Relaxed structures from a DFT study of these cases:
- a 2-atom Ag cluster on W(110)
- a single Ag adatom on W(110)
- a 3-atom Ag cluster on W(110)
- a 4-atom Ag cluster on W(110)
- a 5-atom Ag cluster on W(110)
- a 6-atom Ag cluster on W(110)

They can include metastable forms and reference structures, such as a clean host or a free molecule. Learned potentials proposed many of the starting structures, and made any amorphous part.

A slab (Ag5W96), relaxed in RPBE with the first 48 atoms held:
101
Lattice="11.0765 -7.8323 0 7.3843 10.443 0 0 0 25.4863" pbc="T T F"
W 7.384 -5.222 2.023
W 10.153 -5.222 2.023
W 3.692 -2.61 2.023
W 6.462 -2.61 2.023
W 9.231 -2.61 2.023
W 12 -2.61 2.023
W 0 0 2.023
W 2.769 0 2.023
W 5.538 0 2.023
W 8.307 0 2.023
W 11.076 0 2.023
W 13.846 0 2.023
W 1.846 2.61 2.023
W 4.615 2.61 2.023
W 7.384 2.61 2.023
W 10.153 2.61 2.023
W 12.923 2.61 2.023
W 15.692 2.61 2.023
W 3.693 5.222 2.023
W 6.462 5.222 2.023
W 9.231 5.222 2.023
W 12 5.222 2.023
W 5.538 7.832 2.023
W 8.307 7.832 2.023
W 9.231 -6.527 4.284
W 5.538 -3.916 4.284
W 8.307 -3.916 4.284
W 11.076 -3.916 4.284
W 1.846 -1.306 4.284
W 4.615 -1.306 4.284
W 7.384 -1.306 4.284
W 10.153 -1.306 4.284
W 12.923 -1.306 4.284
W 0.923 1.306 4.284
W 3.692 1.306 4.284
W 6.462 1.306 4.284
W 9.231 1.306 4.284
W 12 1.306 4.284
W 14.769 1.306 4.284
W 2.769 3.916 4.284
W 5.538 3.916 4.284
W 8.307 3.916 4.284
W 11.076 3.916 4.284
W 13.846 3.916 4.284
W 4.615 6.527 4.284
W 7.384 6.527 4.284
W 10.153 6.527 4.284
W 6.462 9.138 4.284
W 10.161 -5.214 6.548
W 12.923 -5.213 6.55
W 9.234 -2.602 6.546
W 12.003 -2.605 6.543
W 11.078 0.011 6.534
W 13.841 -0.008 6.535
W 10.149 2.615 6.548
W 12.918 2.606 6.544
W 15.687 2.602 6.546
W 3.696 5.218 6.548
W 6.463 5.217 6.549
W 14.764 5.212 6.55
W 5.535 7.823 6.544
W 3.693 -2.61 6.561
W 6.462 -2.612 6.559
W 0.001 0 6.562
W 2.767 0.004 6.559
W 5.539 -0.006 6.555
W 8.305 0.005 6.552
W 4.618 2.609 6.55
W 7.383 2.61 6.551
W 9.232 5.226 6.551
W 12.002 5.218 6.559
W 8.304 7.834 6.556
W 4.617 -1.309 8.741
W 10.169 -1.266 8.725
W 12.926 -1.304 8.718
W 3.693 1.305 8.735
W 6.461 1.304 8.737
W 9.223 1.316 8.732
W 11.993 1.308 8.718
W 14.744 1.269 8.725
W 2.775 3.915 8.728
W 5.543 3.912 8.731
W 8.306 3.92 8.733
W 11.074 3.918 8.735
W 16.61 3.905 8.74
W 4.62 6.515 8.725
W 7.387 6.522 8.735
W 10.155 6.531 8.74
W 12.019 -6.496 8.779
W 8.311 -3.903 8.751
W 11.101 -3.876 8.756
W 7.384 -1.292 8.76
W 13.82 3.88 8.769
W 12.915 6.521 8.769
W 6.441 9.1 8.768
W 9.231 9.134 8.768
Ag 10.227 -5.344 11.093
Ag 7.187 -5.011 11.076
Ag 9.123 -2.563 11.051
Ag 15.747 2.622 11.06
Ag 7.715 10.194 11.067

A slab (Ag5W96), relaxed in PBEsol with the first 48 atoms held:
101
Lattice="10.9275 -7.7269 0 7.285 10.3025 0 0 0 25.1433" pbc="T T F"
W 7.285 -5.151 1.995
W 10.017 -5.151 1.995
W 3.643 -2.575 1.995
W 6.375 -2.575 1.995
W 9.106 -2.575 1.995
W 11.838 -2.575 1.995
W 0 0 1.995
W 2.732 0 1.995
W 5.464 0 1.995
W 8.195 0 1.995
W 10.927 0 1.995
W 13.659 0 1.995
W 1.821 2.575 1.995
W 4.553 2.575 1.995
W 7.285 2.575 1.995
W 10.017 2.575 1.995
W 12.749 2.575 1.995
W 15.481 2.575 1.995
W 3.643 5.151 1.995
W 6.375 5.151 1.995
W 9.106 5.151 1.995
W 11.838 5.151 1.995
W 5.464 7.727 1.995
W 8.195 7.727 1.995
W 9.106 -6.439 4.227
W 5.464 -3.863 4.227
W 8.195 -3.863 4.227
W 10.927 -3.863 4.227
W 1.821 -1.288 4.227
W 4.553 -1.288 4.227
W 7.285 -1.288 4.227
W 10.017 -1.288 4.227
W 12.749 -1.288 4.227
W 0.911 1.288 4.227
W 3.643 1.288 4.227
W 6.375 1.288 4.227
W 9.106 1.288 4.227
W 11.838 1.288 4.227
W 14.57 1.288 4.227
W 2.732 3.863 4.227
W 5.464 3.863 4.227
W 8.195 3.863 4.227
W 10.927 3.863 4.227
W 13.659 3.863 4.227
W 4.553 6.439 4.227
W 7.285 6.44 4.227
W 10.017 6.44 4.227
W 6.375 9.015 4.227
W 10.928 0.012 6.443
W 13.655 -0.008 6.445
W 10.026 -5.142 6.452
W 12.75 -5.141 6.457
W 3.643 -2.575 6.472
W 6.373 -2.576 6.466
W 9.112 -2.565 6.451
W 11.842 -2.568 6.453
W 0.002 -0.001 6.469
W 2.731 0.003 6.469
W 5.464 -0.006 6.465
W 8.193 0.005 6.461
W 4.556 2.573 6.459
W 7.284 2.575 6.459
W 10.013 2.581 6.457
W 12.743 2.571 6.453
W 15.474 2.566 6.454
W 3.646 5.147 6.457
W 6.376 5.147 6.458
W 11.84 5.149 6.469
W 14.564 5.14 6.453
W 9.108 5.156 6.46
W 5.46 7.717 6.451
W 8.194 7.728 6.465
W 8.197 -3.85 8.604
W 10.957 -3.817 8.642
W 4.554 -1.293 8.626
W 7.288 -1.278 8.645
W 12.752 -1.285 8.604
W 10.033 -1.243 8.61
W 14.541 1.247 8.613
W 3.644 1.288 8.619
W 6.374 1.285 8.619
W 9.098 1.3 8.615
W 11.83 1.29 8.603
W 2.739 3.864 8.612
W 5.47 3.858 8.614
W 8.194 3.868 8.616
W 10.925 3.866 8.619
W 16.389 3.853 8.605
W 4.557 6.425 8.608
W 7.288 6.435 8.619
W 10.019 6.445 8.624
W 6.346 8.967 8.642
W 11.863 -6.397 8.655
W 13.63 3.821 8.65
W 12.747 6.429 8.655
W 9.101 9.016 8.655
Ag 9.057 -2.622 10.826
Ag 15.548 2.632 10.85
Ag 7.515 10.119 10.84
Ag 10.067 -5.289 10.889
Ag 7.195 -4.981 10.856

A slab (Ag5W96), relaxed in RPBE with the first 48 atoms held:
101
Lattice="11.0765 -7.8323 0 7.3843 10.443 0 0 0 25.4863" pbc="T T F"
W 7.384 -5.222 2.023
W 10.153 -5.222 2.023
W 3.692 -2.61 2.023
W 6.462 -2.61 2.023
W 9.231 -2.61 2.023
W 12 -2.61 2.023
W 0 0 2.023
W 2.769 0 2.023
W 5.538 0 2.023
W 8.307 0 2.023
W 11.076 0 2.023
W 13.846 0 2.023
W 1.846 2.61 2.023
W 4.615 2.61 2.023
W 7.384 2.61 2.023
W 10.153 2.61 2.023
W 12.923 2.61 2.023
W 15.692 2.61 2.023
W 3.693 5.222 2.023
W 6.462 5.222 2.023
W 9.231 5.222 2.023
W 12 5.222 2.023
W 5.538 7.832 2.023
W 8.307 7.832 2.023
W 9.231 -6.527 4.284
W 5.538 -3.916 4.284
W 8.307 -3.916 4.284
W 11.076 -3.916 4.284
W 1.846 -1.306 4.284
W 4.615 -1.306 4.284
W 7.384 -1.306 4.284
W 10.153 -1.306 4.284
W 12.923 -1.306 4.284
W 0.923 1.306 4.284
W 3.692 1.306 4.284
W 6.462 1.306 4.284
W 9.231 1.306 4.284
W 12 1.306 4.284
W 14.769 1.306 4.284
W 2.769 3.916 4.284
W 5.538 3.916 4.284
W 8.307 3.916 4.284
W 11.076 3.916 4.284
W 13.846 3.916 4.284
W 4.615 6.527 4.284
W 7.384 6.527 4.284
W 10.153 6.527 4.284
W 6.462 9.138 4.284
W 12.005 -2.603 6.544
W 11.073 0.003 6.549
W 13.839 0.004 6.544
W 1.849 2.615 6.549
W 4.62 2.618 6.544
W 7.389 2.609 6.55
W 12.918 2.612 6.549
W 15.687 2.603 6.544
W 3.699 5.231 6.526
W 6.468 5.217 6.544
W 9.233 5.218 6.549
W 5.532 7.823 6.526
W 8.302 7.825 6.544
W 7.381 10.438 6.55
W 7.389 -5.223 6.563
W 10.152 -5.221 6.563
W 3.689 -2.607 6.563
W 6.461 -2.611 6.567
W 9.233 -2.615 6.563
W 2.77 -0.001 6.564
W 5.534 0.001 6.563
W 8.304 -0.005 6.553
W 10.154 2.611 6.551
W 12.003 5.226 6.553
W 5.543 -3.91 8.741
W 7.38 -1.311 8.741
W 10.152 -1.305 8.736
W 12.918 -1.303 8.725
W 0.922 1.306 8.735
W 6.462 1.304 8.736
W 9.23 1.304 8.734
W 11.992 1.311 8.73
W 14.765 1.309 8.725
W 5.542 3.912 8.725
W 8.315 3.911 8.73
W 11.077 3.917 8.734
W 13.845 3.917 8.736
W 2.795 3.953 8.724
W 4.615 6.527 8.701
W 7.389 6.524 8.725
W 10.155 6.527 8.736
W 6.435 9.101 8.724
W 8.323 -3.927 8.788
W 11.101 -3.88 8.771
W 4.601 -1.295 8.787
W 3.717 1.34 8.771
W 16.589 3.882 8.771
W 9.206 9.102 8.771
Ag 1.905 2.68 11.042
Ag 7.339 10.365 11.042
Ag 10.004 -5.115 11.114
Ag 2.933 -0.115 11.115
Ag 11.987 -6.518 13.229

A slab (Ag5W96), relaxed in PBEsol with the first 48 atoms held:
101
Lattice="10.9275 -7.7269 0 7.285 10.3025 0 0 0 25.1433" pbc="T T F"
W 7.285 -5.151 1.995
W 10.017 -5.151 1.995
W 3.643 -2.575 1.995
W 6.375 -2.575 1.995
W 9.106 -2.575 1.995
W 11.838 -2.575 1.995
W 0 0 1.995
W 2.732 0 1.995
W 5.464 0 1.995
W 8.195 0 1.995
W 10.927 0 1.995
W 13.659 0 1.995
W 1.821 2.575 1.995
W 4.553 2.575 1.995
W 7.285 2.575 1.995
W 10.017 2.575 1.995
W 12.749 2.575 1.995
W 15.481 2.575 1.995
W 3.643 5.151 1.995
W 6.375 5.151 1.995
W 9.106 5.151 1.995
W 11.838 5.151 1.995
W 5.464 7.727 1.995
W 8.195 7.727 1.995
W 9.106 -6.439 4.227
W 5.464 -3.863 4.227
W 8.195 -3.863 4.227
W 10.927 -3.863 4.227
W 1.821 -1.288 4.227
W 4.553 -1.288 4.227
W 7.285 -1.288 4.227
W 10.017 -1.288 4.227
W 12.749 -1.288 4.227
W 0.911 1.288 4.227
W 3.643 1.288 4.227
W 6.375 1.288 4.227
W 9.106 1.288 4.227
W 11.838 1.288 4.227
W 14.57 1.288 4.227
W 2.732 3.863 4.227
W 5.464 3.863 4.227
W 8.195 3.863 4.227
W 10.927 3.863 4.227
W 13.659 3.863 4.227
W 4.553 6.439 4.227
W 7.285 6.44 4.227
W 10.017 6.44 4.227
W 6.375 9.015 4.227
W 11.843 -2.567 6.45
W 4.559 2.583 6.45
W 15.474 2.568 6.45
W 3.65 5.162 6.431
W 5.456 7.716 6.431
W 7.29 -5.151 6.473
W 10.016 -5.151 6.473
W 3.64 -2.571 6.473
W 6.374 -2.576 6.478
W 9.108 -2.58 6.473
W 2.732 0 6.473
W 5.459 0 6.473
W 8.191 -0.006 6.461
W 10.923 0.004 6.457
W 13.652 0.005 6.452
W 1.825 2.581 6.458
W 7.29 2.573 6.457
W 10.017 2.576 6.458
W 12.744 2.579 6.457
W 6.382 5.146 6.452
W 9.11 5.148 6.457
W 11.842 5.157 6.461
W 8.19 7.719 6.45
W 7.281 10.298 6.458
W 11.837 -6.438 8.614
W 5.469 -3.855 8.625
W 10.96 -3.818 8.65
W 7.279 -1.296 8.625
W 10.015 -1.286 8.619
W 12.744 -1.279 8.607
W 6.376 1.287 8.619
W 9.105 1.286 8.616
W 11.828 1.295 8.613
W 14.56 1.29 8.607
W 2.768 3.916 8.6
W 5.473 3.862 8.607
W 8.205 3.857 8.613
W 10.929 3.865 8.616
W 13.657 3.864 8.619
W 4.553 6.439 8.58
W 7.29 6.431 8.607
W 10.018 6.438 8.619
W 6.337 8.963 8.6
W 8.22 -3.881 8.675
W 4.529 -1.271 8.675
W 3.674 1.334 8.65
W 16.359 3.818 8.65
W 9.074 8.97 8.65
Ag 1.906 2.665 10.816
Ag 7.229 10.193 10.816
Ag 9.984 -5.128 10.895
Ag 2.793 -0.043 10.896
Ag 0.925 1.277 12.853

A slab (Ag6W96), relaxed in r2SCAN+rVV10 with the first 48 atoms held:
102
Lattice="10.9521 -7.7443 0 7.3014 10.3257 0 0 0 25.2" pbc="T T F"
W 7.301 -5.163 2
W 10.039 -5.163 2
W 3.651 -2.581 2
W 6.389 -2.581 2
W 9.127 -2.581 2
W 11.865 -2.581 2
W 0 0 2
W 2.738 0 2
W 5.476 0 2
W 8.214 0 2
W 10.952 0 2
W 13.69 0 2
W 1.825 2.581 2
W 4.563 2.581 2
W 7.301 2.581 2
W 10.039 2.581 2
W 12.778 2.581 2
W 15.516 2.581 2
W 3.651 5.163 2
W 6.389 5.163 2
W 9.127 5.163 2
W 11.865 5.163 2
W 5.476 7.744 2
W 8.214 7.744 2
W 9.127 -6.454 4.236
W 5.476 -3.872 4.236
W 8.214 -3.872 4.236
W 10.952 -3.872 4.236
W 1.825 -1.291 4.236
W 4.563 -1.291 4.236
W 7.301 -1.291 4.236
W 10.039 -1.291 4.236
W 12.778 -1.291 4.236
W 0.913 1.291 4.236
W 3.651 1.291 4.236
W 6.389 1.291 4.236
W 9.127 1.291 4.236
W 11.865 1.291 4.236
W 14.603 1.291 4.236
W 2.738 3.872 4.236
W 5.476 3.872 4.236
W 8.214 3.872 4.236
W 10.952 3.872 4.236
W 13.69 3.872 4.236
W 4.563 6.454 4.236
W 7.301 6.454 4.236
W 10.039 6.454 4.236
W 6.389 9.035 4.236
W 7.308 -5.153 6.472
W 10.042 -5.153 6.477
W 3.651 -2.581 6.485
W 6.397 -2.576 6.478
W 9.129 -2.578 6.478
W 11.874 -2.579 6.465
W 0.001 0 6.485
W 2.736 -0.003 6.485
W 5.473 0.004 6.481
W 8.214 0.009 6.465
W 10.948 -0.006 6.464
W 13.689 -0.008 6.473
W 1.83 2.58 6.481
W 4.562 2.579 6.478
W 7.298 2.585 6.477
W 10.033 2.578 6.473
W 12.773 2.574 6.473
W 15.511 2.571 6.47
W 3.655 5.16 6.477
W 6.391 5.165 6.478
W 9.127 5.161 6.484
W 11.857 5.155 6.47
W 5.474 7.744 6.484
W 8.215 7.746 6.487
W 9.131 -6.449 8.65
W 10.984 -3.842 8.638
W 7.319 -1.252 8.638
W 10.045 -1.283 8.633
W 12.784 -1.301 8.633
W 3.649 1.288 8.649
W 6.382 1.299 8.643
W 9.115 1.293 8.634
W 11.839 1.254 8.636
W 2.748 3.868 8.643
W 5.476 3.872 8.641
W 8.212 3.875 8.646
W 13.682 3.857 8.62
W 4.567 6.452 8.646
W 7.304 6.458 8.649
W 5.481 -3.868 8.653
W 8.248 -3.825 8.697
W 1.825 -1.291 8.651
W 4.565 -1.281 8.67
W 14.579 1.247 8.67
W 0.921 1.296 8.67
W 10.92 3.835 8.671
W 10.033 6.447 8.672
W 6.384 9.028 8.674
Ag 10.081 -5.262 10.885
Ag 6.25 -2.554 10.887
Ag 15.738 2.502 10.91
Ag 12.813 2.667 10.898
Ag 11.685 5.369 10.913
Ag 14.531 5.095 10.981

A slab (Ag6W96), relaxed in r2SCAN+rVV10 with the first 48 atoms held:
102
Lattice="10.9521 -7.7443 0 7.3014 10.3257 0 0 0 25.2" pbc="T T F"
W 7.301 -5.163 2
W 10.039 -5.163 2
W 3.651 -2.581 2
W 6.389 -2.581 2
W 9.127 -2.581 2
W 11.865 -2.581 2
W 0 0 2
W 2.738 0 2
W 5.476 0 2
W 8.214 0 2
W 10.952 0 2
W 13.69 0 2
W 1.825 2.581 2
W 4.563 2.581 2
W 7.301 2.581 2
W 10.039 2.581 2
W 12.778 2.581 2
W 15.516 2.581 2
W 3.651 5.163 2
W 6.389 5.163 2
W 9.127 5.163 2
W 11.865 5.163 2
W 5.476 7.744 2
W 8.214 7.744 2
W 9.127 -6.454 4.236
W 5.476 -3.872 4.236
W 8.214 -3.872 4.236
W 10.952 -3.872 4.236
W 1.825 -1.291 4.236
W 4.563 -1.291 4.236
W 7.301 -1.291 4.236
W 10.039 -1.291 4.236
W 12.778 -1.291 4.236
W 0.913 1.291 4.236
W 3.651 1.291 4.236
W 6.389 1.291 4.236
W 9.127 1.291 4.236
W 11.865 1.291 4.236
W 14.603 1.291 4.236
W 2.738 3.872 4.236
W 5.476 3.872 4.236
W 8.214 3.872 4.236
W 10.952 3.872 4.236
W 13.69 3.872 4.236
W 4.563 6.454 4.236
W 7.301 6.454 4.236
W 10.039 6.454 4.236
W 6.389 9.035 4.236
W 7.3 -5.16 6.478
W 10.035 -5.16 6.477
W 3.656 -2.585 6.479
W 6.389 -2.582 6.478
W 9.123 -2.581 6.478
W 11.861 -2.59 6.476
W 14.594 -2.587 6.474
W 0.003 0.005 6.473
W 2.743 -0.003 6.455
W 5.481 -0.004 6.479
W 8.214 0.004 6.482
W 10.952 -0.002 6.483
W 13.686 0.003 6.483
W 16.431 0.01 6.474
W 1.821 2.577 6.473
W 4.56 2.573 6.474
W 7.301 2.58 6.483
W 10.039 2.582 6.486
W 12.78 2.582 6.483
W 15.522 2.588 6.476
W 6.388 5.164 6.454
W 9.128 5.163 6.483
W 11.861 5.161 6.482
W 8.22 7.75 6.474
W 11.862 -6.452 8.633
W 9.123 -6.446 8.64
W 8.21 -3.869 8.641
W 10.944 -3.871 8.64
W 1.859 -1.266 8.633
W 4.577 -1.301 8.643
W 7.305 -1.29 8.645
W 10.037 -1.289 8.647
W 15.508 -1.285 8.63
W 3.638 1.251 8.633
W 9.128 1.295 8.65
W 5.481 3.862 8.641
W 10.948 3.87 8.65
W 13.687 3.874 8.647
W 7.313 6.452 8.641
W 12.778 6.45 8.645
W 12.75 -1.324 8.675
W 6.389 1.284 8.668
W 11.863 1.292 8.671
W 14.625 1.327 8.675
W 2.711 3.835 8.669
W 8.217 3.87 8.673
W 10.046 6.455 8.668
W 6.415 9.073 8.669
Ag 14.521 -2.415 10.943
Ag 16.243 0.021 10.944
Ag 13.389 0.212 10.897
Ag 4.586 2.661 10.878
Ag 6.467 5.108 10.929
Ag 8.144 7.698 10.877

A slab (Ag6W96), relaxed in r2SCAN+rVV10 with the first 48 atoms held:
102
Lattice="10.9521 -7.7443 0 7.3014 10.3257 0 0 0 25.2" pbc="T T F"
W 7.301 -5.163 2
W 10.039 -5.163 2
W 3.651 -2.581 2
W 6.389 -2.581 2
W 9.127 -2.581 2
W 11.865 -2.581 2
W 0 0 2
W 2.738 0 2
W 5.476 0 2
W 8.214 0 2
W 10.952 0 2
W 13.69 0 2
W 1.825 2.581 2
W 4.563 2.581 2
W 7.301 2.581 2
W 10.039 2.581 2
W 12.778 2.581 2
W 15.516 2.581 2
W 3.651 5.163 2
W 6.389 5.163 2
W 9.127 5.163 2
W 11.865 5.163 2
W 5.476 7.744 2
W 8.214 7.744 2
W 9.127 -6.454 4.236
W 5.476 -3.872 4.236
W 8.214 -3.872 4.236
W 10.952 -3.872 4.236
W 1.825 -1.291 4.236
W 4.563 -1.291 4.236
W 7.301 -1.291 4.236
W 10.039 -1.291 4.236
W 12.778 -1.291 4.236
W 0.913 1.291 4.236
W 3.651 1.291 4.236
W 6.389 1.291 4.236
W 9.127 1.291 4.236
W 11.865 1.291 4.236
W 14.603 1.291 4.236
W 2.738 3.872 4.236
W 5.476 3.872 4.236
W 8.214 3.872 4.236
W 10.952 3.872 4.236
W 13.69 3.872 4.236
W 4.563 6.454 4.236
W 7.301 6.454 4.236
W 10.039 6.454 4.236
W 6.389 9.035 4.236
W 10.947 -7.741 6.474
W 7.302 -5.164 6.478
W 10.035 -5.163 6.477
W 3.661 -2.578 6.462
W 6.393 -2.584 6.477
W 9.13 -2.578 6.48
W 11.867 -2.583 6.486
W 14.599 -2.579 6.484
W 2.733 -0.007 6.458
W 5.472 -0.006 6.473
W 8.211 0.001 6.489
W 10.953 0.001 6.491
W 13.693 -0.001 6.488
W 1.818 2.573 6.473
W 4.559 2.575 6.474
W 7.297 2.571 6.471
W 10.04 2.581 6.486
W 12.772 2.58 6.483
W 15.514 2.584 6.478
W 6.391 5.171 6.475
W 9.133 5.172 6.472
W 11.87 5.162 6.48
W 5.486 7.748 6.478
W 8.219 7.751 6.464
W 11.856 -6.452 8.638
W 9.121 -6.449 8.64
W 5.489 -3.877 8.643
W 8.216 -3.874 8.642
W 10.95 -3.871 8.646
W 1.827 -1.288 8.62
W 4.568 -1.293 8.633
W 7.303 -1.289 8.647
W 10.043 -1.283 8.649
W 3.628 1.257 8.643
W 14.603 1.288 8.645
W 17.337 1.292 8.64
W 5.465 3.864 8.61
W 8.233 3.88 8.638
W 13.69 3.872 8.646
W 10.068 6.476 8.637
W 12.785 -1.299 8.684
W 6.359 1.252 8.673
W 9.113 1.294 8.689
W 11.859 1.288 8.651
W 2.711 3.833 8.671
W 10.958 3.877 8.669
W 4.591 6.484 8.685
W 7.335 6.492 8.676
Ag 14.35 -2.442 10.926
Ag 4.541 2.62 10.898
Ag 7.465 2.558 10.931
Ag 9.064 5.134 10.898
Ag 6.228 5.274 10.913
Ag 5.945 3.624 12.997

A slab (Ag6W96), relaxed in r2SCAN+rVV10 with the first 48 atoms held:
102
Lattice="10.9521 -7.7443 0 7.3014 10.3257 0 0 0 25.2" pbc="T T F"
W 7.301 -5.163 2
W 10.039 -5.163 2
W 3.651 -2.581 2
W 6.389 -2.581 2
W 9.127 -2.581 2
W 11.865 -2.581 2
W 0 0 2
W 2.738 0 2
W 5.476 0 2
W 8.214 0 2
W 10.952 0 2
W 13.69 0 2
W 1.825 2.581 2
W 4.563 2.581 2
W 7.301 2.581 2
W 10.039 2.581 2
W 12.778 2.581 2
W 15.516 2.581 2
W 3.651 5.163 2
W 6.389 5.163 2
W 9.127 5.163 2
W 11.865 5.163 2
W 5.476 7.744 2
W 8.214 7.744 2
W 9.127 -6.454 4.236
W 5.476 -3.872 4.236
W 8.214 -3.872 4.236
W 10.952 -3.872 4.236
W 1.825 -1.291 4.236
W 4.563 -1.291 4.236
W 7.301 -1.291 4.236
W 10.039 -1.291 4.236
W 12.778 -1.291 4.236
W 0.913 1.291 4.236
W 3.651 1.291 4.236
W 6.389 1.291 4.236
W 9.127 1.291 4.236
W 11.865 1.291 4.236
W 14.603 1.291 4.236
W 2.738 3.872 4.236
W 5.476 3.872 4.236
W 8.214 3.872 4.236
W 10.952 3.872 4.236
W 13.69 3.872 4.236
W 4.563 6.454 4.236
W 7.301 6.454 4.236
W 10.039 6.454 4.236
W 6.389 9.035 4.236
W 7.303 -5.158 6.48
W 10.042 -5.165 6.489
W 12.769 -5.171 6.471
W 6.386 -2.58 6.487
W 9.127 -2.581 6.491
W 11.864 -2.582 6.487
W 2.734 -0.006 6.474
W 5.48 -0.003 6.484
W 8.212 0.002 6.489
W 10.952 -0.006 6.484
W 13.687 0.005 6.48
W 16.427 0.012 6.462
W 4.57 2.587 6.475
W 7.302 2.592 6.478
W 10.042 2.58 6.478
W 12.776 2.581 6.478
W 15.511 2.585 6.477
W 3.657 5.172 6.471
W 6.393 5.17 6.464
W 9.132 5.159 6.473
W 11.866 5.158 6.477
W 8.209 7.737 6.459
W 10.947 7.735 6.473
W 7.297 10.32 6.473
W 9.127 -6.452 8.647
W 5.478 -3.874 8.646
W 8.221 -3.866 8.649
W 13.691 -3.852 8.638
W 15.527 -1.256 8.637
W 3.647 1.278 8.61
W 9.124 1.29 8.646
W 11.865 1.29 8.647
W 14.593 1.302 8.642
W 17.337 1.295 8.632
W 8.217 3.869 8.639
W 10.958 3.867 8.641
W 13.687 3.874 8.643
W 10.044 6.446 8.637
W 7.302 6.456 8.618
W 9.102 9.001 8.644
W 10.961 -3.885 8.691
W 4.535 -1.33 8.672
W 7.29 -1.285 8.686
W 10.039 -1.298 8.651
W 12.781 -1.284 8.67
W 0.886 1.25 8.673
W 6.409 1.327 8.685
W 5.501 3.917 8.676
Ag 12.708 -5.022 10.932
Ag 5.69 -0.189 10.926
Ag 2.786 -0.013 10.898
Ag 4.725 2.471 10.912
Ag 3.643 5.096 10.897
Ag 3.274 1.64 12.998

A slab (Ag6W96), relaxed in RPBE with the first 48 atoms held:
102
Lattice="11.0765 -7.8323 0 7.3843 10.443 0 0 0 25.4863" pbc="T T F"
W 7.384 -5.222 2.023
W 10.153 -5.222 2.023
W 3.692 -2.61 2.023
W 6.462 -2.61 2.023
W 9.231 -2.61 2.023
W 12 -2.61 2.023
W 0 0 2.023
W 2.769 0 2.023
W 5.538 0 2.023
W 8.307 0 2.023
W 11.076 0 2.023
W 13.846 0 2.023
W 1.846 2.61 2.023
W 4.615 2.61 2.023
W 7.384 2.61 2.023
W 10.153 2.61 2.023
W 12.923 2.61 2.023
W 15.692 2.61 2.023
W 3.693 5.222 2.023
W 6.462 5.222 2.023
W 9.231 5.222 2.023
W 12 5.222 2.023
W 5.538 7.832 2.023
W 8.307 7.832 2.023
W 9.231 -6.527 4.284
W 5.538 -3.916 4.284
W 8.307 -3.916 4.284
W 11.076 -3.916 4.284
W 1.846 -1.306 4.284
W 4.615 -1.306 4.284
W 7.384 -1.306 4.284
W 10.153 -1.306 4.284
W 12.923 -1.306 4.284
W 0.923 1.306 4.284
W 3.692 1.306 4.284
W 6.462 1.306 4.284
W 9.231 1.306 4.284
W 12 1.306 4.284
W 14.769 1.306 4.284
W 2.769 3.916 4.284
W 5.538 3.916 4.284
W 8.307 3.916 4.284
W 11.076 3.916 4.284
W 13.846 3.916 4.284
W 4.615 6.527 4.284
W 7.384 6.527 4.284
W 10.153 6.527 4.284
W 6.462 9.138 4.284
W 7.391 -5.212 6.548
W 9.233 -2.607 6.546
W 12.008 -2.608 6.536
W 8.307 0.009 6.537
W 11.072 -0.007 6.533
W 13.844 -0.008 6.545
W 4.614 2.609 6.55
W 7.381 2.614 6.549
W 10.147 2.607 6.545
W 12.918 2.603 6.544
W 15.687 2.603 6.548
W 3.697 5.219 6.549
W 11.994 5.214 6.548
W 11.075 -7.831 6.559
W 10.155 -5.213 6.552
W 3.694 -2.612 6.559
W 6.469 -2.607 6.553
W 2.767 -0.004 6.556
W 5.536 0.003 6.553
W 16.612 0.001 6.557
W 1.851 2.609 6.553
W 6.464 5.224 6.55
W 9.232 5.219 6.557
W 8.309 7.834 6.559
W 11.105 -3.889 8.732
W 1.846 -1.306 8.739
W 7.401 -1.27 8.732
W 10.157 -1.301 8.717
W 12.928 -1.315 8.72
W 3.692 1.305 8.738
W 6.456 1.313 8.733
W 9.22 1.307 8.721
W 11.976 1.271 8.725
W 2.779 3.913 8.733
W 5.539 3.917 8.733
W 8.304 3.917 8.736
W 13.837 3.902 8.722
W 4.618 6.524 8.736
W 7.386 6.53 8.738
W 9.231 -6.517 8.767
W 5.549 -3.913 8.769
W 8.34 -3.871 8.775
W 4.615 -1.29 8.761
W 0.938 1.31 8.761
W 14.746 1.265 8.765
W 11.046 3.882 8.765
W 10.143 6.521 8.765
W 6.459 9.126 8.766
Ag 10.336 -5.395 11.061
Ag 6.222 -2.487 11.062
Ag 15.995 2.453 11.083
Ag 12.945 2.656 11.059
Ag 14.725 5.174 11.122
Ag 11.738 5.463 11.083
